Relaxed structures from a DFT study of an adlayer of atomic F on Mo(111)

They can include metastable forms and reference structures, such as a clean host or a free molecule. Learned potentials proposed many of the starting structures, and made any amorphous part.

A slab (F28Mo84), relaxed in rev-vdW-DF2 with the first 42 atoms held:
112
Lattice="11.7814 0 0 -5.8907 10.203 0 0 0 25" pbc="T T F"
Mo 9.257 0.486 6
Mo 1.683 1.943 6
Mo 5.891 3.401 6
Mo -1.683 4.859 6
Mo 2.525 6.316 6
Mo 6.732 7.774 6
Mo -0.841 9.231 6
Mo 6.732 0.972 6.909
Mo -0.841 2.429 6.909
Mo 3.366 3.887 6.909
Mo 7.574 5.344 6.909
Mo 0 6.802 6.909
Mo 4.208 8.26 6.909
Mo -3.366 9.717 6.909
Mo 0 0 7.818
Mo 4.208 1.458 7.818
Mo 8.415 2.915 7.818
Mo 0.842 4.373 7.818
Mo 5.049 5.83 7.818
Mo -2.525 7.288 7.818
Mo 1.683 8.745 7.818
Mo 9.257 0.486 8.727
Mo 1.683 1.943 8.727
Mo 5.891 3.401 8.727
Mo -1.683 4.859 8.727
Mo 2.525 6.316 8.727
Mo 6.732 7.774 8.727
Mo -0.841 9.231 8.727
Mo 6.732 0.972 9.636
Mo -0.841 2.429 9.636
Mo 3.366 3.887 9.636
Mo 7.574 5.344 9.636
Mo 0 6.802 9.636
Mo 4.208 8.26 9.636
Mo -3.366 9.717 9.636
Mo 0 0 10.545
Mo 4.208 1.458 10.545
Mo 8.415 2.915 10.545
Mo 0.842 4.373 10.545
Mo 5.049 5.83 10.545
Mo -2.525 7.288 10.545
Mo 1.683 8.745 10.545
Mo -1.675 4.876 11.443
Mo -0.836 9.242 11.447
Mo 9.256 0.488 11.467
Mo 1.682 1.937 11.476
Mo 5.878 3.414 11.457
Mo 2.533 6.323 11.478
Mo 6.72 7.76 11.455
Mo -0.821 2.428 12.342
Mo 7.573 5.34 12.349
Mo 6.7 0.996 12.383
Mo 3.35 3.856 12.412
Mo 0.034 6.813 12.353
Mo 4.205 8.243 12.391
Mo -3.385 9.708 12.38
Mo 4.22 1.465 13.326
Mo 8.438 2.924 13.257
Mo 0.832 4.382 13.302
Mo 5.036 5.826 13.307
Mo -2.495 7.299 13.281
Mo 1.694 8.823 13.302
Mo 5.865 10.167 13.274
Mo 9.243 0.497 14.061
Mo 5.87 3.388 14.129
Mo -1.643 4.896 14.102
Mo -0.843 9.219 14.099
Mo 1.629 1.854 14.184
Mo 2.522 6.222 14.166
Mo 6.704 7.682 14.157
Mo 7.637 5.368 14.91
Mo -0.872 2.376 14.967
Mo 0.119 6.917 14.965
Mo -3.405 9.728 15.077
Mo 3.304 3.865 15.18
Mo 4.089 8.308 15.168
Mo 6.734 1.118 15.265
Mo 5.145 5.792 15.837
Mo 5.907 10.031 16.003
F -1.579 4.008 16.128
F 2.014 7.081 16.131
F -4.571 8.291 16.144
Mo 4.458 1.168 16.18
F 1.818 2.662 16.199
F 6.464 4.092 16.186
Mo 0.549 4.407 16.201
Mo 1.046 9.093 16.177
F -1.721 9.257 16.251
F -3.215 6.015 16.715
F 3.007 9.381 16.657
F 10.905 1.455 16.787
F -0.322 6.135 16.829
F 1.923 0.297 16.947
F 4.278 3.057 16.854
F 2.42 4.827 16.877
F 4.313 7.209 16.943
F 7.682 1.913 16.985
F 5.503 9.378 17.738
F 0.29 8.688 17.823
F 6.353 6.049 17.852
F 4.527 0.812 18.014
F 0.219 3.824 17.954
F -3.576 8.074 18.579
Mo 8.101 6.241 18.683
F 9.6 2.224 18.822
F 8.088 4.245 18.796
F 6.061 2.794 18.872
Mo 7.792 2.231 19.042
F -1.908 6.071 19.082
F 7.537 0.419 19.217
F 7.299 6.331 20.333
F 7.836 2.459 20.872

A slab (F28Mo84), relaxed in rev-vdW-DF2 with the first 42 atoms held:
112
Lattice="11.7814 0 0 -5.8907 10.203 0 0 0 25" pbc="T T F"
Mo 9.257 0.486 6
Mo 1.683 1.943 6
Mo 5.891 3.401 6
Mo -1.683 4.859 6
Mo 2.525 6.316 6
Mo 6.732 7.774 6
Mo -0.841 9.231 6
Mo 6.732 0.972 6.909
Mo -0.841 2.429 6.909
Mo 3.366 3.887 6.909
Mo 7.574 5.344 6.909
Mo 0 6.802 6.909
Mo 4.208 8.26 6.909
Mo -3.366 9.717 6.909
Mo 0 0 7.818
Mo 4.208 1.458 7.818
Mo 8.415 2.915 7.818
Mo 0.842 4.373 7.818
Mo 5.049 5.83 7.818
Mo -2.525 7.288 7.818
Mo 1.683 8.745 7.818
Mo 9.257 0.486 8.727
Mo 1.683 1.943 8.727
Mo 5.891 3.401 8.727
Mo -1.683 4.859 8.727
Mo 2.525 6.316 8.727
Mo 6.732 7.774 8.727
Mo -0.841 9.231 8.727
Mo 6.732 0.972 9.636
Mo -0.841 2.429 9.636
Mo 3.366 3.887 9.636
Mo 7.574 5.344 9.636
Mo 0 6.802 9.636
Mo 4.208 8.26 9.636
Mo -3.366 9.717 9.636
Mo 0 0 10.545
Mo 4.208 1.458 10.545
Mo 8.415 2.915 10.545
Mo 0.842 4.373 10.545
Mo 5.049 5.83 10.545
Mo -2.525 7.288 10.545
Mo 1.683 8.745 10.545
Mo -1.674 4.852 11.437
Mo 6.743 7.76 11.438
Mo -0.846 9.246 11.449
Mo 9.263 0.478 11.464
Mo 1.697 1.948 11.459
Mo 5.889 3.398 11.478
Mo 2.521 6.322 11.477
Mo 7.575 5.31 12.338
Mo 4.201 8.237 12.339
Mo 6.721 0.978 12.402
Mo -0.813 2.438 12.374
Mo 3.345 3.912 12.418
Mo 0.007 6.821 12.378
Mo -3.369 9.726 12.353
Mo 4.214 1.471 13.292
Mo 8.454 2.868 13.283
Mo 0.836 4.362 13.324
Mo 5.064 5.832 13.298
Mo -2.525 7.264 13.276
Mo 1.661 8.778 13.28
Mo 5.891 10.166 13.267
Mo 9.25 0.476 14.073
Mo -1.683 4.87 14.115
Mo 6.737 7.735 14.087
Mo 1.642 1.957 14.153
Mo 5.84 3.469 14.192
Mo 2.472 6.403 14.194
Mo -0.891 9.295 14.158
Mo 7.658 5.26 14.948
Mo -3.379 9.672 14.942
Mo 4.191 8.297 14.965
Mo 0.018 6.845 15.083
Mo -0.788 2.351 15.228
Mo 3.377 3.956 15.171
Mo 6.842 1.043 15.276
Mo 4.081 1.36 15.749
Mo 8.793 3.05 15.949
Mo 0.431 4.318 16.138
F 5.953 8.017 16.124
Mo 1.566 8.781 16.064
F 1.946 1.082 16.235
F 6.582 2.965 16.202
F -1.265 5.627 16.21
F 3.076 5.826 16.209
Mo 5.218 5.967 16.192
F -0.608 8.568 16.166
F 2.148 3.508 16.811
F 7.146 5.789 16.839
F -3.3 8.583 16.763
F 3.437 8.693 16.81
F 8.195 1.283 16.908
F 4.613 4.166 16.904
F 0.933 6.822 16.946
F 5.566 0.915 16.99
F -0.569 1.302 17.067
F 8.93 3.91 17.612
F 1.232 9.262 17.849
F 4.893 6.565 17.943
F 0.001 4.263 17.957
F 3.438 0.233 18.29
F -1.491 7.848 18.698
Mo -3.084 8.753 18.798
F -4.871 9.697 18.826
F 1.174 2.007 18.915
F 4.388 9.821 18.906
F -4.127 7.268 18.967
Mo -0.343 1.007 19.111
F 10.192 2.309 19.41
F -2.836 9.11 20.588
F -0.112 0.782 20.925
